Relaxed surfaces of TlAlPm2Li4 (R-3m)

Miller indices refer to the conventional cell with roughly a = 4.9 Å, c = 23.9 Å. A slab's termination, or an adsorbate's site, needn't be the most stable one. Unless it was free, the lattice is the bulk crystal's, which may come from another functional.

A (10-14) slab (3 Al, 12 Li, 6 Pm and 3 Tl atoms), relaxed in r2SCAN with the first 8 atoms held:
24
Lattice="4.8624 0 0 0 9.7316 0 0 0 24.1056" pbc="T T F"
Al 0 0.007 11.204
Pm 2.431 2.405 11.229
Tl 0 4.873 11.204
Pm 2.431 7.34 11.179
Li 2.431 0.003 12.926
Li 0 2.44 12.922
Li 2.431 4.874 12.921
Li 0 7.3 12.926
Pm 0 4.937 7.612
Pm 0 9.683 7.64
Tl 2.431 2.436 7.914
Al 2.431 7.313 8.003
Li 2.431 0.005 9.488
Li 0 2.44 9.478
Li 2.431 4.879 9.5
Li 0 7.31 9.511
Pm 0 0.037 14.498
Pm 0 4.836 14.545
Al 2.431 2.439 14.601
Tl 2.431 7.302 14.712
Li 2.431 0.096 16.623
Li 0 2.414 16.626
Li 2.431 4.763 16.666
Li 0 7.325 16.655

A (10-14) slab (3 Al, 12 Li, 6 Pm and 3 Tl atoms), relaxed in r2SCAN:
24
Lattice="4.8624 0 0 0 9.7316 0 0 0 25.7948" pbc="T T F"
Li 0 2.714 7.567
Li 2.431 0.116 7.685
Pm 2.431 6.908 9.272
Tl 0 0.083 9.365
Pm 2.431 2.627 9.637
Al 0 4.794 9.731
Li 2.431 9.567 10.969
Li 0 7.288 11.065
Li 0 2.439 11.293
Li 2.431 4.91 11.39
Pm 0 9.628 12.85
Tl 2.431 2.43 12.897
Pm 0 4.963 12.945
Al 2.431 7.295 12.897
Li 2.431 9.68 14.405
Li 0 2.42 14.502
Li 0 7.302 14.73
Li 2.431 5.024 14.826
Al 0 0.065 16.064
Pm 2.431 2.232 16.158
Tl 0 4.776 16.43
Pm 2.431 7.683 16.523
Li 2.431 4.743 18.11
Li 0 2.145 18.227

A (01-12) slab (6 Al, 24 Li, 12 Pm and 6 Tl atoms), relaxed in r2SCAN:
48
Lattice="8.4297 0 0 0 9.7248 0 0 0 27.4202" pbc="T T F"
Pm 5.476 0 8.173
Pm 5.476 4.862 8.173
Li 3.012 2.431 8.343
Li 3.012 7.294 8.343
Li 0.463 0 8.503
Li 0.463 4.862 8.503
Tl 6.912 2.431 9.668
Tl 6.912 7.294 9.668
Al 2.907 0 9.882
Al 2.907 4.862 9.882
Li 1.258 2.431 10.269
Li 1.258 7.294 10.269
Li 5.683 0 11.009
Li 5.683 4.862 11.009
Pm 4.087 2.431 11.54
Pm 4.087 7.294 11.54
Pm 0.119 0 11.7
Pm 0.119 4.862 11.7
Li 2.866 0 12.79
Li 6.993 2.431 12.769
Li 2.866 4.862 12.79
Li 6.993 7.294 12.769
Tl 5.625 0 13.71
Al 1.41 2.431 13.71
Tl 5.625 4.862 13.71
Al 1.41 7.294 13.71
Li 8.384 0 14.63
Li 8.384 4.862 14.63
Li 4.257 2.431 14.651
Li 4.257 7.294 14.651
Pm 2.701 0 15.721
Pm 2.701 4.862 15.721
Pm 7.163 2.431 15.88
Pm 7.163 7.294 15.88
Li 5.567 0 16.411
Li 5.567 4.862 16.411
Li 1.563 2.431 17.152
Li 1.563 7.294 17.152
Al 8.343 0 17.538
Al 8.343 4.862 17.538
Tl 4.339 2.431 17.752
Tl 4.339 7.294 17.752
Li 2.357 0 18.917
Li 2.357 4.862 18.917
Li 8.239 2.431 19.077
Li 8.239 7.294 19.077
Pm 5.774 0 19.247
Pm 5.774 4.862 19.247

A (11-20) slab (5 Al, 20 Li, 10 Pm and 5 Tl atoms), relaxed in r2SCAN:
40
Lattice="8.4219 0 0 2.8073 7.9486 0 0 0 25.2048" pbc="T T F"
Li 7.573 2.4 6.413
Li 3.656 5.549 6.413
Li 5.496 0.911 7.651
Li 5.733 7.037 7.651
Tl 0 0 7.766
Pm 2.517 2.457 7.895
Al 5.615 3.974 7.854
Pm 8.712 5.491 7.895
Pm 7.206 2.161 9.868
Pm 4.024 5.788 9.868
Tl 4.211 0 10.131
Li 1.473 0.839 10.25
Li 4.348 2.862 10.254
Li 6.881 5.087 10.254
Li 9.756 7.11 10.25
Al 1.404 3.974 10.402
Tl 0 0 12.602
Li 5.783 1.115 12.602
Pm 2.812 2.026 12.602
Li 8.317 2.904 12.602
Al 5.615 3.974 12.602
Li 2.912 5.044 12.602
Pm 8.417 5.922 12.602
Li 5.446 6.834 12.602
Al 1.404 3.974 14.803
Li 1.473 0.839 14.955
Li 4.348 2.862 14.951
Li 6.881 5.087 14.951
Li 9.756 7.11 14.955
Tl 4.211 0 15.074
Pm 7.206 2.161 15.337
Pm 4.024 5.788 15.337
Pm 2.517 2.457 17.31
Pm 8.712 5.491 17.31
Tl 0 0 17.439
Al 5.615 3.974 17.351
Li 5.496 0.911 17.554
Li 5.733 7.037 17.554
Li 7.573 2.4 18.792
Li 3.656 5.549 18.792

A (0001) slab (4 Al, 16 Li, 8 Pm and 4 Tl atoms), relaxed in r2SCAN with the first 14 atoms held:
32
Lattice="4.8624 0 0 0 8.4219 0 0 0 31.3771" pbc="T T F"
Li 0 2.807 12.669
Li 2.431 7.018 12.669
Tl 0 0 13.659
Tl 2.431 4.211 13.659
Li 2.431 1.404 14.648
Li 0 5.615 14.648
Pm 0 2.807 15.689
Pm 2.431 7.018 15.689
Li 0 0 16.636
Li 2.431 4.211 16.636
Al 2.431 1.404 17.633
Al 0 5.615 17.633
Li 0 2.807 18.63
Li 2.431 7.018 18.63
Pm 0 8.314 8.148
Li 0 4.846 8.261
Li 2.431 2.001 8.447
Al 2.431 7.162 9.731
Al 0 2.585 9.794
Li 2.431 4.287 9.895
Li 0 8.391 10.976
Pm 0 5.509 11.497
Pm 2.431 1.505 11.552
Pm 2.431 4.281 19.601
Pm 0 8.347 19.691
Li 2.431 1.469 20.332
Li 0 5.496 21.016
Tl 2.431 7.137 21.496
Tl 0 2.707 21.653
Li 2.431 4.719 22.807
Li 0 7.294 22.966
Pm 2.431 1.34 23.181

A (01-18) slab (10 Al, 40 Li, 20 Pm and 10 Tl atoms), relaxed in r2SCAN:
80
Lattice="9.7248 0 0 0 13.7577 0 0 0 25.2813" pbc="T T F"
Li 2.459 6.171 6.415
Li 7.318 7.605 6.417
Li 2.437 0.721 6.455
Li 7.299 13.058 6.46
Li 2.434 8.757 7.647
Li 2.444 11.914 7.64
Li 7.31 1.836 7.657
Li 7.297 5.047 7.662
Tl 0.018 6.874 7.802
Tl 4.879 6.911 7.803
Al 0.014 0.003 7.859
Al 4.872 0.014 7.86
Pm 0.511 3.414 7.871
Pm 4.373 3.381 7.873
Pm 5.383 10.361 7.938
Pm 9.221 10.385 7.938
Pm 2.444 0.227 9.841
Pm 7.307 13.479 9.84
Pm 2.449 6.708 9.972
Pm 7.312 7.147 9.972
Tl 7.307 3.445 10.094
Al 2.446 10.332 10.095
Li 5.042 5.195 10.246
Li 0.184 8.598 10.249
Li 5.055 1.666 10.274
Li 9.558 1.671 10.259
Li 9.579 5.197 10.262
Li 4.714 8.595 10.267
Li 0.198 12.1 10.276
Li 4.691 12.097 10.266
Tl 2.446 3.465 10.438
Al 7.307 10.314 10.455
Li 7.305 1.565 12.494
Li 7.311 5.312 12.481
Li 2.448 8.48 12.483
Li 2.442 12.211 12.49
Tl 0.013 0.015 12.619
Tl 4.877 0.01 12.621
Al 0.015 6.894 12.62
Al 4.876 6.888 12.621
Pm 0.005 10.31 12.586
Pm 4.884 10.323 12.587
Pm 0.006 3.46 12.653
Pm 4.885 3.473 12.654
Li 7.311 12.218 12.746
Li 2.449 1.572 12.751
Li 2.442 5.303 12.757
Li 7.304 8.471 12.759
Al 7.308 3.468 14.785
Tl 2.444 10.318 14.802
Li 0.2 1.685 14.975
Li 4.692 1.683 14.964
Li 0.177 5.188 14.974
Li 4.706 5.185 14.991
Li 5.036 8.586 14.978
Li 9.573 8.588 14.994
Li 5.057 12.112 14.981
Li 9.56 12.117 14.966
Al 2.444 3.451 15.145
Tl 7.308 10.338 15.146
Pm 7.303 6.636 15.268
Pm 2.441 7.075 15.268
Pm 7.309 0.303 15.4
Pm 2.447 13.556 15.399
Pm 5.394 3.398 17.302
Pm 9.232 3.421 17.302
Al 0.019 0.011 17.38
Al 4.877 0.022 17.381
Tl 0.011 6.872 17.438
Tl 4.872 6.909 17.438
Pm 0.517 10.402 17.367
Pm 4.379 10.369 17.369
Li 2.447 1.869 17.601
Li 2.456 5.026 17.593
Li 7.318 8.736 17.579
Li 7.305 11.947 17.583
Li 7.316 0.725 18.78
Li 7.297 6.178 18.823
Li 2.431 7.612 18.826
Li 2.453 13.062 18.785

A (01-15) slab (8 Al, 32 Li, 16 Pm and 8 Tl atoms), relaxed in r2SCAN with the first 22 atoms held:
64
Lattice="9.7248 0 0 2.4312 10.6036 0 0 0 28.1063" pbc="T T F"
Li 4.862 5.601 12.055
Li 9.725 5.601 12.055
Pm 2.431 3.892 12.418
Pm 7.294 3.892 12.418
Li 4.862 2.252 12.843
Li 9.725 2.252 12.843
Al 2.431 0.576 13.236
Al 7.294 0.576 13.236
Li 2.431 9.504 13.628
Li 7.294 9.504 13.628
Pm 4.862 7.864 14.053
Pm 9.725 7.864 14.053
Li 2.431 6.155 14.417
Li 7.294 6.155 14.417
Tl 4.862 4.484 14.814
Tl 9.725 4.484 14.814
Li 2.431 2.814 15.211
Li 7.294 2.814 15.211
Pm 4.862 1.105 15.575
Pm 9.725 1.105 15.575
Li 4.862 10.069 16
Li 9.725 10.069 16
Li 4.538 0.688 7.633
Li 2.297 9.082 7.55
Li 0.522 1.371 8.001
Pm 7.228 2.908 8.081
Li 7.475 8.318 8.519
Li 2.666 3.707 8.613
Tl 9.698 10.385 8.557
Tl 4.848 9.763 8.713
Pm 10.336 6.401 9.256
Pm 4.528 6.623 9.279
Li 7.403 5.326 9.811
Al 9.644 3.365 10.143
Al 5.001 3.4 10.218
Li 2.396 1.712 10.285
Li 7.336 1.631 10.7
Pm 2.419 10.489 10.745
Pm 4.832 0.05 10.774
Li 9.651 8.82 11.156
Li 4.892 8.89 11.371
Tl 7.28 7.31 11.694
Tl 2.437 7.258 11.768
Al 2.452 8.419 16.356
Al 7.301 8.399 16.366
Li 4.886 6.602 16.622
Li 9.823 6.648 16.624
Li 4.973 3.487 17.334
Pm 7.38 5.266 17.381
Pm 2.465 5.138 17.503
Li 9.666 3.315 17.667
Tl 2.512 1.603 17.937
Tl 7.151 1.619 18.025
Li 7.269 10.485 18.321
Pm 4.719 8.662 18.643
Li 9.705 0.624 18.709
Pm 9.851 8.737 18.664
Al 4.986 5.517 19.347
Al 9.766 5.759 19.348
Pm 4.682 2.519 20.003
Li 1.233 3.24 20.005
Li 7.792 3.743 20.02
Li 7.328 6.821 20.262
Li 2.534 6.135 20.585
